Relaxed structures: P63/mmc ZrNi3(0001) on F-43m CdTe(111)B

3 cells of ZrNi3(0001) on 4 of CdTe(111)B, with [01-10] along [10-1]; the film is strained by +1.5% and +1.5% in the plane and −1.3% along its normal. The learned potential PET-MAD placed the film on the substrate, for up to three pairs of terminations. DFT then relaxed up to 6 Å on each side of the interface, with the rest of the substrate held and the rest of the film rigid, and the same atoms of each slab alone.

The interface (24 Cd, 54 Ni, 24 Te and 18 Zr atoms), relaxed in r2SCAN+rVV10:
120
Lattice="9.2304 0 0 4.6152 7.9938 0 0 0 48" pbc="T T F"
Te 2.314 3.997 7.2
Cd 2.31 1.56 8.887
Cd 4.422 5.212 8.894
Cd 9.438 5.22 8.896
Te 6.926 6.665 9.551
Cd 6.931 1.343 10.004
Te 4.593 2.676 10.214
Te 9.264 2.684 10.212
Te 11.545 6.642 10.21
Cd 4.615 2.665 12.983
Cd 9.23 2.665 12.983
Cd 6.923 6.662 12.983
Cd 11.538 6.662 12.983
Te 0 0 13.925
Te 4.615 0 13.925
Te 2.308 3.997 13.925
Te 6.923 3.997 13.925
Cd 0 0 16.752
Cd 4.615 0 16.752
Cd 2.308 3.997 16.752
Cd 6.923 3.997 16.752
Te 2.308 1.332 17.694
Te 6.923 1.332 17.694
Te 4.615 5.329 17.694
Te 9.23 5.329 17.694
Cd 2.308 1.332 20.52
Cd 6.923 1.332 20.52
Cd 4.615 5.329 20.52
Cd 9.23 5.329 20.52
Te 4.615 2.665 21.462
Te 9.23 2.665 21.462
Te 6.923 6.662 21.462
Te 11.538 6.662 21.462
Cd 9.285 2.568 24.24
Cd 4.522 2.666 24.267
Cd 6.935 6.695 24.263
Cd 11.453 6.684 24.39
Te 6.953 3.959 24.986
Te 4.647 7.954 25.298
Te 4.496 0.074 25.383
Te 11.453 3.932 25.355
Cd 7.081 3.918 27.777
Cd 4.143 1.507 28.008
Cd 0.633 0.063 28.146
Te 6.97 0.99 28.138
Cd 1.669 2.889 28.095
Te 4.579 5.157 28.073
Te 9.419 5.525 28.426
Ni 5.458 1.191 30.347
Ni 3.119 2.542 30.326
Ni 5.506 3.997 30.313
Ni 7.734 5.222 30.336
Ni 5.462 6.517 30.311
Ni 0.901 1.354 30.363
Ni 10.06 3.919 30.382
Zr 3.07 5.259 30.448
Zr 7.701 7.901 30.437
Ni 12.291 7.905 30.389
Zr 7.786 2.572 30.455
Ni 10.074 6.671 30.483
Zr 4.679 2.618 32.44
Ni 2.306 3.805 32.439
Ni 6.904 4.047 32.423
Ni 4.762 5.266 32.425
Ni 6.904 6.493 32.422
Zr 4.673 7.929 32.448
Ni 6.915 1.185 32.454
Ni 2.327 1.347 32.452
Ni 9.426 2.598 32.457
Zr 9.274 5.274 32.521
Ni 11.525 6.728 32.473
Ni 9.37 7.958 32.46
Ni 5.49 4.038 34.548
Ni 5.482 6.503 34.55
Ni 5.489 1.187 34.56
Ni 0.882 1.367 34.556
Ni 3.022 2.597 34.556
Zr 7.744 2.602 34.563
Ni 10.117 3.827 34.563
Zr 3.13 5.264 34.562
Ni 7.604 5.265 34.553
Ni 10.118 6.721 34.562
Zr 7.738 7.929 34.578
Ni 12.249 7.939 34.56
Ni 6.912 1.162 36.656
Ni 2.297 1.379 36.657
Zr 4.666 2.602 36.669
Ni 9.408 2.603 36.656
Ni 2.296 3.826 36.656
Ni 6.912 4.043 36.657
Ni 4.793 5.268 36.656
Zr 9.282 5.267 36.669
Ni 6.912 6.491 36.656
Ni 11.528 6.708 36.657
Zr 4.667 7.932 36.669
Ni 9.408 7.932 36.656
Zr 7.745 2.602 38.746
Zr 3.13 5.267 38.746
Zr 7.745 7.931 38.746
Ni 5.49 1.178 38.768
Ni 0.875 1.363 38.767
Ni 3.021 2.603 38.768
Ni 10.105 3.843 38.768
Ni 5.491 4.028 38.767
Ni 7.636 5.267 38.768
Ni 5.49 6.507 38.768
Ni 10.106 6.693 38.767
Ni 12.252 7.932 38.768
Ni 2.351 1.285 40.804
Ni 6.965 1.256 40.805
Zr 4.668 2.603 40.805
Ni 9.297 2.601 40.804
Ni 2.35 3.921 40.805
Ni 6.966 3.949 40.804
Ni 4.681 5.266 40.804
Zr 9.283 5.268 40.805
Ni 6.965 6.585 40.805
Ni 11.582 6.614 40.804
Zr 4.668 7.933 40.805
Ni 9.297 7.93 40.804

The strained slab of P63/mmc ZrNi3(0001) alone (54 Ni and 18 Zr atoms), relaxed in r2SCAN+rVV10:
72
Lattice="9.2304 0 0 4.6152 7.9938 0 0 0 24" pbc="T T F"
Ni 0.797 1.246 6.815
Ni 5.41 1.289 6.82
Ni 3.138 2.598 6.815
Zr 7.732 2.596 6.798
Ni 5.412 3.911 6.815
Ni 10.025 3.954 6.82
Zr 3.116 5.261 6.798
Ni 7.753 5.263 6.815
Ni 5.41 6.618 6.82
Ni 10.027 6.575 6.815
Zr 7.732 7.925 6.798
Ni 12.368 7.927 6.815
Ni 6.909 1.176 8.838
Ni 2.293 1.358 8.837
Ni 9.373 2.599 8.838
Ni 2.293 3.84 8.838
Ni 6.908 4.023 8.837
Ni 4.758 5.263 8.838
Ni 6.909 6.505 8.838
Ni 11.523 6.687 8.837
Ni 9.373 7.928 8.838
Zr 4.652 2.601 8.879
Zr 9.267 5.266 8.879
Zr 4.652 7.931 8.879
Zr 7.732 2.595 10.934
Zr 3.117 5.26 10.934
Zr 7.732 7.925 10.934
Ni 5.482 1.164 10.954
Ni 0.869 1.371 10.956
Ni 2.993 2.598 10.956
Ni 10.097 3.828 10.954
Ni 5.484 4.036 10.956
Ni 7.608 5.263 10.956
Ni 5.482 6.493 10.954
Ni 10.099 6.701 10.956
Ni 12.224 7.927 10.956
Ni 6.897 1.16 13.043
Ni 2.283 1.377 13.043
Ni 9.394 2.601 13.042
Ni 2.282 3.824 13.043
Ni 6.898 4.041 13.043
Ni 4.778 5.266 13.042
Ni 6.897 6.489 13.043
Ni 11.513 6.706 13.043
Ni 9.394 7.93 13.042
Zr 4.652 2.6 13.056
Zr 9.267 5.265 13.056
Zr 4.652 7.929 13.056
Zr 7.731 2.6 15.133
Zr 3.116 5.265 15.133
Zr 7.731 7.929 15.133
Ni 5.475 1.176 15.154
Ni 0.861 1.361 15.153
Ni 3.007 2.6 15.154
Ni 10.09 3.841 15.154
Ni 5.476 4.026 15.153
Ni 7.622 5.265 15.154
Ni 5.475 6.505 15.154
Ni 10.091 6.691 15.153
Ni 12.237 7.93 15.154
Ni 2.337 1.283 17.19
Ni 6.951 1.254 17.191
Zr 4.653 2.601 17.192
Ni 9.282 2.599 17.191
Ni 2.336 3.918 17.191
Ni 6.952 3.947 17.19
Ni 4.667 5.264 17.191
Zr 9.269 5.266 17.192
Ni 6.951 6.583 17.191
Ni 11.567 6.612 17.19
Zr 4.653 7.931 17.192
Ni 9.282 7.928 17.191

The interface (24 Cd, 54 Ni, 24 Te and 18 Zr atoms), relaxed in r2SCAN+rVV10:
120
Lattice="9.2304 0 0 4.6152 7.9938 0 0 0 46.08" pbc="T T F"
Te 2.317 1.34 7.035
Te 6.928 1.641 7.01
Cd 11.536 4.221 6.987
Te 4.873 5.19 7.005
Te 8.969 5.186 7.001
Cd 9.428 7.893 6.986
Cd 13.668 7.9 6.986
Cd 6.924 1.347 9.833
Cd 4.63 5.322 9.83
Cd 9.219 5.322 9.827
Cd 2.31 1.333 9.88
Te 4.615 2.665 10.802
Te 9.23 2.665 10.802
Te 6.923 6.662 10.802
Te 11.538 6.662 10.802
Cd 4.615 2.665 13.628
Cd 9.23 2.665 13.628
Cd 6.923 6.662 13.628
Cd 11.538 6.662 13.628
Te 0 0 14.57
Te 4.615 0 14.57
Te 2.308 3.997 14.57
Te 6.923 3.997 14.57
Cd 0 0 17.396
Cd 4.615 0 17.396
Cd 2.308 3.997 17.396
Cd 6.923 3.997 17.396
Te 2.308 1.332 18.338
Te 6.923 1.332 18.338
Te 4.615 5.329 18.338
Te 9.23 5.329 18.338
Cd 2.308 1.332 21.165
Cd 6.923 1.332 21.165
Cd 4.615 5.329 21.165
Cd 9.23 5.329 21.165
Te 4.556 2.602 22.088
Te 9.303 2.637 22.079
Te 6.905 6.737 22.075
Te 11.538 6.654 22.205
Te 6.919 4.012 24.381
Cd 4.632 2.274 24.978
Cd 9.501 2.786 24.968
Cd 6.62 6.836 24.972
Cd 11.538 6.577 25.078
Te 9.034 0.214 26.296
Te 2.611 3.921 26.289
Te 9.09 7.636 26.273
Cd 6.875 3.853 26.996
Zr 5.34 1.224 28.731
Ni 9.914 1.205 28.662
Ni 3.047 2.589 28.668
Zr 9.957 3.87 28.719
Ni 3.046 5.173 28.673
Zr 5.352 6.545 28.721
Ni 9.909 6.557 28.667
Ni 7.676 7.856 28.667
Ni 12.301 7.91 28.681
Ni 7.728 2.414 28.826
Ni 5.184 3.883 28.821
Ni 7.725 5.345 28.814
Zr 2.266 1.217 30.772
Ni 6.989 1.191 30.795
Ni 9.159 2.442 30.79
Ni 4.496 2.633 30.793
Ni 2.356 3.882 30.775
Zr 6.879 3.88 30.794
Ni 4.5 5.137 30.789
Ni 9.156 5.313 30.786
Zr 11.492 6.547 30.774
Ni 6.986 6.567 30.787
Ni 9.14 7.794 30.775
Ni 13.759 7.954 30.778
Zr 5.341 1.209 32.898
Ni 9.845 1.212 32.887
Ni 7.71 2.444 32.883
Ni 3.09 2.645 32.888
Ni 5.217 3.879 32.881
Zr 9.963 3.877 32.898
Ni 3.087 5.114 32.889
Ni 7.713 5.319 32.88
Zr 5.343 6.544 32.898
Ni 9.841 6.544 32.888
Ni 7.706 7.783 32.888
Ni 12.325 7.973 32.889
Zr 2.265 1.213 34.998
Ni 7.007 1.214 34.985
Ni 9.126 2.437 34.985
Ni 4.511 2.654 34.986
Ni 2.392 3.878 34.985
Zr 6.881 3.878 34.998
Ni 4.511 5.102 34.985
Ni 9.127 5.319 34.986
Ni 7.007 6.543 34.985
Zr 11.496 6.542 34.998
Ni 9.126 7.766 34.985
Ni 13.742 7.983 34.986
Zr 5.344 1.213 37.075
Ni 9.851 1.213 37.097
Ni 7.704 2.453 37.097
Ni 3.09 2.639 37.096
Ni 5.235 3.878 37.097
Zr 9.96 3.878 37.075
Ni 3.088 5.118 37.097
Ni 7.705 5.303 37.096
Zr 5.344 6.542 37.075
Ni 9.851 6.543 37.097
Ni 7.704 7.783 37.097
Ni 12.32 7.968 37.096
Zr 2.267 1.214 39.134
Ni 6.896 1.212 39.133
Ni 9.18 2.531 39.134
Ni 4.565 2.56 39.133
Ni 2.28 3.877 39.133
Zr 6.882 3.879 39.134
Ni 4.564 5.196 39.134
Ni 9.181 5.225 39.133
Ni 6.896 6.541 39.133
Zr 11.497 6.543 39.134
Ni 4.565 7.889 39.133
Ni 9.18 7.861 39.134
